Relaxed structures from a DFT study of interstitial B at the perfect 60° dislocation in Si (Fd-3m)

They can include metastable forms and reference structures, such as a clean host or a free molecule. Learned potentials proposed many of the starting structures, and made any amorphous part.

The defect in the dipole's cell (BSi576, charge +1), relaxed in r2SCAN:
577
Lattice="18.2425 -18.9558 -1.0481 21.6862 18.9558 0.6063 0 0 15.3992" pbc="T T T"
Si 23.941 -0.407 -0.216
Si 26.167 0.332 -0.223
Si 17.627 -2.762 -0.058
Si 19.82 -16.195 0.008
Si 22.107 -15.398 0.022
Si 15.477 -3.599 0.008
Si 22.11 -3.556 -0.023
Si 24.325 -2.751 0.003
Si 15.476 -15.428 0.061
Si 15.632 -13.078 0.131
Si 22.272 -13.029 0.072
Si 24.546 -12.267 0.114
Si 17.84 -12.246 0.086
Si 17.889 -9.887 0.106
Si 24.594 -9.872 0.114
Si 20.101 -9.081 0.084
Si 13.497 -6.838 0.144
Si 20.052 -6.718 0.054
Si 26.851 -6.65 0.142
Si 15.64 -5.952 0.088
Si 22.266 -5.921 0.057
Si 11.299 -3.184 0.141
Si 13.535 -9.157 0.173
Si 26.851 -9.076 0.178
Si 29.119 -5.806 0.243
Si 29.124 -3.381 0.219
Si 11.335 -9.892 0.336
Si 10.893 -0.935 0.33
Si 31.564 -2.648 0.402
Si 9.128 -6.15 0.475
Si 38.799 -0.42 0.514
Si 32.28 -0.338 0.538
Si 6.914 -6.796 0.591
Si 9.144 -3.863 0.584
Si 34.544 0.396 0.552
Si 34.939 2.737 0.726
Si 4.993 -2.744 0.752
Si 30.795 3.822 0.923
Si 33.018 6.755 0.879
Si 5.436 -0.409 0.968
Si 7.711 0.311 1.038
Si 1.148 0.418 0.972
Si 30.8 6.115 0.996
Si 8.398 2.621 1.134
Si 28.599 9.85 1.12
Si 28.662 3.062 1.279
Si 10.838 3.29 1.342
Si 10.838 5.744 1.299
Si 24.306 5.9 1.339
Si 26.451 6.77 1.271
Si 13.086 9.06 1.325
Si 26.406 9.101 1.267
Si 24.303 13.072 1.339
Si 24.468 3.532 1.396
Si 17.671 5.913 1.425
Si 13.09 6.634 1.361
Si 19.882 6.711 1.414
Si 19.835 9.075 1.392
Si 15.341 9.862 1.377
Si 22.045 9.882 1.358
Si 22.097 12.242 1.389
Si 15.394 12.256 1.385
Si 17.666 13.022 1.416
Si 24.46 15.423 1.415
Si 15.617 2.725 1.491
Si 22.308 2.735 1.511
Si 17.825 3.547 1.502
Si 17.838 15.39 1.472
Si 20.121 16.194 1.475
Si 29.143 0.817 1.636
Si 13.974 -0.458 1.674
Si 20.572 -0.414 1.703
Si 16.113 0.388 1.66
Si 22.766 0.399 1.694
Si 18.754 -15.396 1.944
Si 18.757 -3.565 1.884
Si 14.376 -2.809 1.927
Si 20.943 -2.762 1.876
Si 27.181 -0.343 1.896
Si 16.516 -16.234 1.968
Si 18.926 -13.036 2.001
Si 21.165 -12.236 1.998
Si 21.217 -9.868 2.009
Si 16.799 -9.092 2.037
Si 23.456 -9.081 2.029
Si 16.74 -6.74 2.014
Si 23.419 -6.702 1.996
Si 18.925 -5.925 1.971
Si 25.656 -5.894 2.042
Si 12.365 -3.909 2.046
Si 25.546 -3.512 1.969
Si 14.586 -12.253 2.068
Si 14.615 -9.918 2.094
Si 27.974 -9.923 2.124
Si 12.435 -6.192 2.121
Si 27.801 -2.655 2.066
Si 30.245 -6.649 2.181
Si 10.235 -9.167 2.298
Si 32.53 -5.894 2.269
Si 32.664 -3.509 2.323
Si 10.23 -6.866 2.362
Si 35.005 -2.767 2.367
Si 31.336 0.702 2.435
Si 5.867 -5.968 2.539
Si 8.127 -2.954 2.543
Si 35.532 -0.439 2.47
Si 37.79 0.382 2.467
Si 5.94 -3.64 2.642
Si 33.993 3.631 2.683
Si 10.846 -0.901 2.774
Si 31.798 2.964 2.791
Si 34.069 5.957 2.776
Si 2.19 -0.391 2.898
Si 4.479 0.409 2.936
Si 8.568 -0.671 2.957
Si 4.951 2.746 2.995
Si 29.711 6.826 2.965
Si 29.696 9.129 3.024
Si 7.297 3.467 3.061
Si 7.417 5.858 3.096
Si 27.548 6.031 3.193
Si 9.706 6.598 3.203
Si 11.968 9.884 3.245
Si 25.315 9.919 3.186
Si 25.349 12.251 3.238
Si 12.143 2.624 3.321
Si 27.633 3.7 3.291
Si 14.279 5.877 3.306
Si 21.006 5.915 3.337
Si 16.512 6.693 3.336
Si 23.194 6.714 3.265
Si 16.479 9.072 3.309
Si 23.14 9.074 3.263
Si 18.716 9.863 3.316
Si 18.774 12.231 3.336
Si 21.011 13.04 3.32
Si 18.989 2.746 3.444
Si 25.542 2.785 3.369
Si 14.388 3.494 3.378
Si 21.171 3.556 3.416
Si 21.192 15.398 3.388
Si 23.434 16.229 3.366
Si 12.687 0.305 3.502
Si 17.232 -0.421 3.62
Si 19.401 0.402 3.602
Si 23.883 -0.406 3.692
Si 26.027 0.479 3.737
Si 22.105 -3.559 3.825
Si 17.636 -2.765 3.798
Si 19.819 -16.193 3.861
Si 15.48 -15.428 3.911
Si 22.102 -15.392 3.872
Si 22.269 -13.026 3.922
Si 17.843 -12.248 3.938
Si 20.101 -9.084 3.933
Si 20.048 -6.719 3.903
Si 15.643 -5.954 3.943
Si 22.262 -5.925 3.907
Si 15.489 -3.599 3.853
Si 11.223 -3 3.855
Si 24.32 -2.747 3.855
Si 15.635 -13.074 3.975
Si 24.543 -12.265 3.963
Si 17.889 -9.888 3.957
Si 24.591 -9.872 3.964
Si 26.848 -9.077 4.029
Si 13.515 -6.869 4.049
Si 26.843 -6.653 3.991
Si 29.096 -3.328 4.04
Si 13.546 -9.179 4.053
Si 29.099 -5.776 4.067
Si 11.34 -9.899 4.192
Si 31.53 -2.657 4.231
Si 9.138 -6.097 4.314
Si 32.166 -0.341 4.329
Si 6.924 -6.753 4.436
Si 9.137 -3.798 4.409
Si 38.818 -0.43 4.38
Si 34.471 0.403 4.377
Si 5.019 -2.748 4.616
Si 34.944 2.737 4.577
Si 33.019 6.749 4.734
Si 1.142 0.42 4.823
Si 30.807 3.798 4.773
Si 5.536 -0.422 4.858
Si 30.804 6.094 4.852
Si 7.88 0.289 4.975
Si 8.43 2.627 4.995
Si 28.599 9.894 4.969
Si 26.419 6.856 5.079
Si 26.394 9.169 5.094
Si 28.716 2.975 5.25
Si 10.854 3.297 5.202
Si 10.844 5.748 5.156
Si 24.284 5.956 5.198
Si 13.096 6.631 5.219
Si 13.091 9.052 5.186
Si 19.832 9.077 5.237
Si 15.347 9.854 5.233
Si 22.04 9.894 5.187
Si 15.402 12.244 5.244
Si 22.096 12.251 5.228
Si 24.309 13.069 5.185
Si 15.601 2.726 5.334
Si 17.812 3.543 5.344
Si 24.426 3.602 5.266
Si 17.664 5.911 5.27
Si 19.875 6.711 5.256
Si 17.673 13.012 5.271
Si 17.848 15.377 5.33
Si 24.475 15.423 5.271
Si 20.126 16.186 5.33
Si 22.284 2.757 5.358
Si 13.845 -0.502 5.494
Si 16.011 0.379 5.488
Si 22.682 0.414 5.547
Si 20.528 -0.415 5.556
Si 18.758 -3.571 5.739
Si 20.94 -2.759 5.726
Si 27.247 -0.325 5.686
Si 16.516 -16.232 5.821
Si 18.756 -15.399 5.8
Si 23.415 -6.703 5.848
Si 18.93 -5.929 5.824
Si 12.294 -3.736 5.81
Si 25.538 -3.508 5.817
Si 14.381 -2.809 5.766
Si 18.925 -13.038 5.856
Si 14.596 -12.272 5.923
Si 21.165 -12.238 5.852
Si 21.215 -9.869 5.862
Si 16.802 -9.093 5.889
Si 23.454 -9.083 5.881
Si 16.746 -6.739 5.866
Si 12.39 -6.061 5.938
Si 25.651 -5.891 5.893
Si 27.786 -2.642 5.901
Si 14.63 -9.947 5.955
Si 27.974 -9.916 5.974
Si 30.232 -6.614 6.02
Si 10.242 -9.14 6.139
Si 32.525 -5.883 6.112
Si 10.224 -6.838 6.202
Si 32.653 -3.497 6.159
Si 34.999 -2.763 6.209
Si 35.501 -0.431 6.293
Si 37.775 0.385 6.309
Si 31.38 0.658 6.274
Si 5.885 -5.954 6.399
Si 8.19 -2.949 6.418
Si 29.094 0.895 6.376
Si 5.986 -3.624 6.509
Si 34.004 3.629 6.538
Si 31.817 2.946 6.636
Si 34.075 5.955 6.628
Si 2.172 -0.395 6.735
Si 4.441 0.417 6.749
Si 4.949 2.75 6.838
Si 29.705 6.862 6.796
Si 8.773 -0.724 6.915
Si 7.297 3.481 6.902
Si 7.416 5.868 6.943
Si 29.701 9.16 6.863
Si 27.562 3.907 7.041
Si 27.497 6.189 7.005
Si 25.315 9.937 7.041
Si 9.706 6.606 7.053
Si 23.159 6.788 7.096
Si 23.125 9.127 7.106
Si 11.963 9.905 7.09
Si 25.36 12.267 7.092
Si 12.15 2.593 7.182
Si 25.542 2.824 7.184
Si 14.39 3.483 7.237
Si 14.281 5.868 7.163
Si 20.994 5.929 7.185
Si 16.515 6.686 7.191
Si 16.482 9.066 7.164
Si 18.719 9.857 7.17
Si 18.776 12.224 7.192
Si 21.014 13.026 7.175
Si 21.188 15.386 7.242
Si 23.425 16.222 7.212
Si 18.967 2.752 7.289
Si 21.142 3.566 7.259
Si 17.204 -0.419 7.443
Si 12.757 0.28 7.426
Si 19.371 0.407 7.443
Si 23.805 -0.398 7.506
Si 25.933 0.47 7.469
Si 17.627 -2.759 7.644
Si 19.823 -16.199 7.715
Si 22.108 -15.399 7.726
Si 15.478 -3.596 7.71
Si 22.103 -3.555 7.675
Si 24.311 -2.731 7.7
Si 15.482 -15.432 7.769
Si 15.633 -13.081 7.835
Si 22.273 -13.03 7.774
Si 24.547 -12.266 7.816
Si 17.84 -12.248 7.79
Si 17.888 -9.888 7.809
Si 24.593 -9.87 7.816
Si 20.1 -9.082 7.786
Si 13.501 -6.83 7.844
Si 20.048 -6.719 7.757
Si 26.843 -6.642 7.841
Si 15.643 -5.948 7.79
Si 22.26 -5.92 7.759
Si 11.302 -3.178 7.843
Si 13.542 -9.148 7.872
Si 26.85 -9.07 7.88
Si 29.094 -5.747 7.92
Si 29.09 -3.286 7.892
Si 11.342 -9.874 8.036
Si 10.896 -0.929 8.03
Si 31.539 -2.641 8.075
Si 9.131 -6.139 8.178
Si 38.803 -0.426 8.234
Si 32.227 -0.339 8.184
Si 34.503 0.395 8.238
Si 6.917 -6.778 8.296
Si 9.147 -3.854 8.286
Si 34.95 2.729 8.429
Si 4.994 -2.746 8.454
Si 30.791 3.86 8.579
Si 33.025 6.777 8.572
Si 5.438 -0.41 8.669
Si 7.713 0.311 8.738
Si 1.152 0.413 8.683
Si 30.808 6.144 8.682
Si 29.034 0.957 8.83
Si 8.399 2.621 8.834
Si 28.598 9.873 8.827
Si 26.399 6.88 8.948
Si 28.62 3.208 8.952
Si 10.84 3.291 9.043
Si 24.354 3.713 9.004
Si 10.84 5.745 9.001
Si 24.245 6.036 9.012
Si 13.086 9.064 9.032
Si 26.384 9.184 8.962
Si 24.306 13.066 9.04
Si 17.671 5.914 9.127
Si 13.092 6.637 9.066
Si 19.88 6.716 9.114
Si 19.835 9.077 9.094
Si 15.345 9.86 9.082
Si 22.044 9.887 9.059
Si 22.098 12.243 9.09
Si 15.395 12.254 9.092
Si 17.669 13.018 9.121
Si 24.462 15.418 9.117
Si 15.617 2.725 9.194
Si 22.263 2.768 9.194
Si 17.822 3.55 9.205
Si 17.838 15.385 9.181
Si 20.123 16.187 9.182
Si 13.975 -0.456 9.379
Si 20.512 -0.406 9.412
Si 27.171 -0.26 9.399
Si 16.113 0.39 9.367
Si 22.677 0.425 9.402
Si 18.753 -15.396 9.649
Si 18.759 -3.564 9.587
Si 14.378 -2.806 9.63
Si 20.944 -2.75 9.578
Si 16.514 -16.236 9.676
Si 18.927 -13.035 9.704
Si 21.167 -12.233 9.7
Si 21.22 -9.864 9.711
Si 16.793 -9.096 9.739
Si 23.459 -9.072 9.73
Si 16.738 -6.743 9.716
Si 23.424 -6.689 9.696
Si 18.924 -5.924 9.674
Si 25.659 -5.87 9.742
Si 12.367 -3.906 9.748
Si 25.546 -3.48 9.661
Si 14.57 -12.263 9.767
Si 14.607 -9.927 9.795
Si 27.975 -9.916 9.822
Si 12.439 -6.187 9.822
Si 27.775 -2.572 9.759
Si 30.226 -6.602 9.871
Si 10.24 -9.155 9.998
Si 32.52 -5.876 9.965
Si 32.638 -3.489 10.012
Si 31.141 0.7 9.98
Si 10.234 -6.856 10.065
Si 34.986 -2.761 10.064
Si 5.867 -5.964 10.246
Si 8.127 -2.951 10.246
Si 35.481 -0.428 10.168
Si 37.759 0.383 10.172
Si 5.941 -3.637 10.347
Si 31.753 2.914 10.424
Si 33.954 3.611 10.366
Si 10.847 -0.899 10.476
Si 34.048 5.939 10.467
Si 2.197 -0.398 10.604
Si 4.484 0.407 10.639
Si 8.57 -0.669 10.659
Si 4.955 2.745 10.697
Si 29.714 6.843 10.653
Si 29.705 9.144 10.726
Si 7.3 3.468 10.762
Si 7.419 5.861 10.797
Si 25.433 3.025 10.917
Si 27.55 3.896 10.891
Si 27.511 6.182 10.857
Si 9.708 6.603 10.903
Si 11.96 9.913 10.938
Si 25.31 9.932 10.912
Si 12.146 2.625 11.024
Si 14.283 5.877 11.009
Si 20.998 5.926 11.046
Si 16.517 6.692 11.042
Si 23.178 6.744 10.99
Si 16.482 9.072 11.014
Si 23.132 9.095 10.98
Si 18.72 9.86 11.022
Si 18.777 12.228 11.041
Si 25.348 12.259 10.953
Si 21.016 13.031 11.029
Si 25.858 0.759 11.066
Si 14.392 3.494 11.083
Si 21.163 3.568 11.124
Si 21.195 15.391 11.094
Si 23.438 16.221 11.071
Si 12.688 0.306 11.205
Si 18.985 2.749 11.152
Si 17.224 -0.425 11.335
Si 19.39 0.405 11.326
Si 23.861 -0.371 11.361
Si 22.13 -3.528 11.528
Si 17.633 -2.769 11.501
Si 19.822 -16.193 11.561
Si 15.455 -15.43 11.606
Si 22.104 -15.39 11.572
Si 22.272 -13.023 11.621
Si 17.837 -12.247 11.636
Si 20.104 -9.075 11.634
Si 20.059 -6.707 11.603
Si 15.632 -5.967 11.645
Si 22.275 -5.902 11.607
Si 15.485 -3.609 11.555
Si 11.223 -2.999 11.557
Si 24.355 -2.705 11.562
Si 15.624 -13.076 11.672
Si 24.545 -12.26 11.662
Si 17.89 -9.885 11.656
Si 24.595 -9.866 11.663
Si 26.85 -9.067 11.726
Si 13.502 -6.891 11.749
Si 26.846 -6.639 11.688
Si 13.521 -9.208 11.752
Si 29.086 -5.733 11.77
Si 29.069 -3.265 11.769
Si 11.31 -9.946 11.888
Si 31.496 -2.637 11.924
Si 9.138 -6.097 12.017
Si 32.002 -0.295 11.958
Si 6.925 -6.757 12.14
Si 9.137 -3.798 12.111
Si 38.807 -0.428 12.074
Si 34.37 0.414 12.057
Si 5.019 -2.747 12.32
Si 34.907 2.734 12.266
Si 30.716 3.645 12.42
Si 32.966 6.687 12.424
Si 1.136 0.421 12.519
Si 30.743 5.982 12.53
Si 5.54 -0.422 12.56
Si 7.883 0.29 12.676
Si 27.468 0.788 12.712
Si 8.433 2.627 12.695
Si 28.601 9.889 12.675
Si 28.53 2.912 12.75
Si 26.425 6.854 12.816
Si 26.396 9.167 12.821
Si 10.855 3.299 12.902
Si 10.845 5.75 12.854
Si 24.29 5.955 12.912
Si 13.095 6.638 12.914
Si 13.088 9.063 12.876
Si 19.835 9.074 12.947
Si 15.343 9.862 12.931
Si 22.045 9.883 12.915
Si 22.099 12.242 12.944
Si 15.395 12.256 12.94
Si 24.31 13.064 12.903
Si 15.606 2.724 13.04
Si 24.44 3.601 12.969
Si 17.668 5.909 12.979
Si 19.88 6.709 12.971
Si 17.668 13.017 12.969
Si 17.838 15.382 13.024
Si 24.477 15.419 12.98
Si 20.12 16.187 13.027
Si 22.296 2.765 13.061
Si 17.82 3.541 13.057
Si 13.842 -0.506 13.198
Si 16.008 0.376 13.198
Si 20.564 -0.409 13.267
Si 22.73 0.428 13.263
Si 18.764 -3.569 13.438
Si 20.949 -2.756 13.429
Si 16.505 -16.228 13.511
Si 18.75 -15.395 13.493
Si 21.167 -12.231 13.549
Si 23.435 -6.682 13.546
Si 18.93 -5.928 13.523
Si 12.291 -3.746 13.509
Si 25.586 -3.465 13.528
Si 14.377 -2.815 13.466
Si 18.926 -13.034 13.551
Si 14.577 -12.285 13.619
Si 21.223 -9.86 13.559
Si 16.794 -9.098 13.587
Si 23.464 -9.068 13.579
Si 16.745 -6.743 13.564
Si 12.384 -6.073 13.637
Si 25.676 -5.86 13.591
Si 14.62 -9.958 13.653
Si 27.975 -9.914 13.669
Si 30.232 -6.613 13.71
Si 27.844 -2.59 13.714
Si 10.234 -9.163 13.836
Si 32.52 -5.868 13.808
Si 10.219 -6.856 13.9
Si 32.645 -3.474 13.85
Si 34.991 -2.755 13.903
B 27.707 -0.595 14.006
Si 35.461 -0.418 13.963
Si 37.751 0.39 13.991
Si 31.371 0.653 14.021
Si 5.884 -5.958 14.101
Si 8.188 -2.951 14.119
Si 5.985 -3.628 14.21
Si 33.955 3.607 14.23
Si 31.744 2.943 14.347
Si 34.049 5.934 14.324
Si 2.172 -0.392 14.429
Si 4.441 0.419 14.446
Si 4.951 2.751 14.536
Si 29.713 6.811 14.489
Si 8.771 -0.727 14.616
Si 7.298 3.483 14.601
Si 7.417 5.87 14.641
Si 29.699 9.12 14.557
Si 27.602 3.76 14.738
Si 27.532 6.073 14.704
Si 9.706 6.608 14.75
Si 29.289 0.209 14.827
Si 23.193 6.734 14.842
Si 23.141 9.088 14.83
Si 11.964 9.908 14.781
Si 25.325 9.915 14.77
Si 25.364 12.251 14.808
Si 12.148 2.592 14.881
Si 25.582 2.702 14.867
Si 14.388 3.483 14.935
Si 14.278 5.869 14.859
Si 21.01 5.917 14.897
Si 16.512 6.688 14.891
Si 16.478 9.068 14.861
Si 18.716 9.859 14.871
Si 18.772 12.226 14.889
Si 21.01 13.029 14.877
Si 21.185 15.389 14.939
Si 23.422 16.227 14.911
Si 18.991 2.747 14.999
Si 21.174 3.557 14.98
Si 17.22 -0.42 15.145
Si 12.752 0.277 15.126
Si 19.397 0.401 15.15
